Relaxed structures: Fm-3m Au(100) on Pm-3m BaSnO3(100)

2 cells of Au(100) on 1 of BaSnO3(100), with [010] along [010]; the film is strained by +0.3% and +0.3% in the plane and −0.5% along its normal. The learned potential PET-MAD placed the film on the substrate, for up to three pairs of terminations. DFT then relaxed up to 6 Å on each side of the interface, with the rest of the substrate held and the rest of the film rigid, and the same atoms of each slab alone.

The interface (Au12Ba5O15Sn5), relaxed in r2SCAN+rVV10:
37
Lattice="4.1233 0 0 0 4.1233 0 0 0 44.8" pbc="T T F"
O 2.059 2.06 6.823
Ba 0.001 4.122 6.947
O 0 2.06 8.884
Sn 2.061 2.059 8.862
O 2.062 4.122 8.884
O 2.061 2.062 10.933
Ba 4.121 4.12 10.962
O 2.062 0 12.996
O 0 2.062 12.996
Sn 2.062 2.062 12.996
Ba 0 0 15.058
O 2.062 2.062 15.058
O 2.062 0 17.12
O 0 2.062 17.12
Sn 2.062 2.062 17.12
Ba 0 0 19.181
O 2.062 2.062 19.181
O 2.058 0 21.239
Sn 2.056 2.061 21.237
O 4.117 2.062 21.238
Ba 4.113 0 23.315
O 2.047 2.061 23.297
Sn 2.043 2.061 25.337
O 4.094 2.063 25.286
O 2.079 4.122 25.301
Au 2.664 0.056 27.834
Au 0.638 2.113 27.828
Au 2.632 2.111 29.842
Au 0.55 0.048 29.87
Au 2.593 0.047 31.88
Au 0.536 2.108 31.884
Au 0.522 0.045 33.909
Au 2.584 2.107 33.909
Au 2.578 0.037 35.965
Au 0.516 2.099 35.965
Au 0.517 0.037 37.99
Au 2.579 2.099 37.99

The strained slab of Fm-3m Au(100) alone (Au12), relaxed in r2SCAN+rVV10:
12
Lattice="4.1233 0 0 0 4.1233 0 0 0 24" pbc="T T F"
Au 2.468 0.037 6.95
Au 0.406 2.099 6.95
Au 0.406 0.037 8.971
Au 2.467 2.099 8.971
Au 2.468 0.037 10.997
Au 0.406 2.099 10.997
Au 0.406 0.037 13.024
Au 2.468 2.098 13.024
Au 2.462 0.028 15.08
Au 0.4 2.09 15.08
Au 0.401 0.028 17.105
Au 2.463 2.09 17.105

The interface (Au12Ba5O15Sn5), relaxed in r2SCAN+rVV10:
37
Lattice="4.1233 0 0 0 4.1233 0 0 0 44.8" pbc="T T F"
Sn 2.06 2.06 6.682
O 4.122 2.059 6.663
O 2.064 4.122 6.663
O 2.062 2.061 8.708
Ba 4.122 4.12 8.654
O 0.001 2.061 10.764
Sn 2.062 2.06 10.77
O 2.064 4.122 10.765
Ba 0 0 12.824
O 2.062 2.062 12.824
O 2.062 0 14.886
O 0 2.062 14.886
Sn 2.062 2.062 14.886
Ba 0 0 16.948
O 2.062 2.062 16.948
O 2.062 0 19.009
O 0 2.062 19.009
Sn 2.062 2.062 19.009
Ba 0 0 21.049
O 2.062 2.062 21.067
O 2.062 0 23.108
O 0 2.062 23.108
Sn 2.062 2.062 23.142
Ba 4.122 0.001 25.047
O 2.062 2.062 25.198
Au 2.057 2.071 27.849
Au 4.118 0.009 28.161
Au 2.056 0.009 30.057
Au 4.118 2.071 30.057
Au 4.117 0.009 32.084
Au 2.056 2.07 32.075
Au 2.055 0.007 34.106
Au 4.116 2.069 34.106
Au 2.049 2.061 36.161
Au 4.11 4.122 36.161
Au 4.111 2.061 38.187
Au 2.049 4.122 38.187
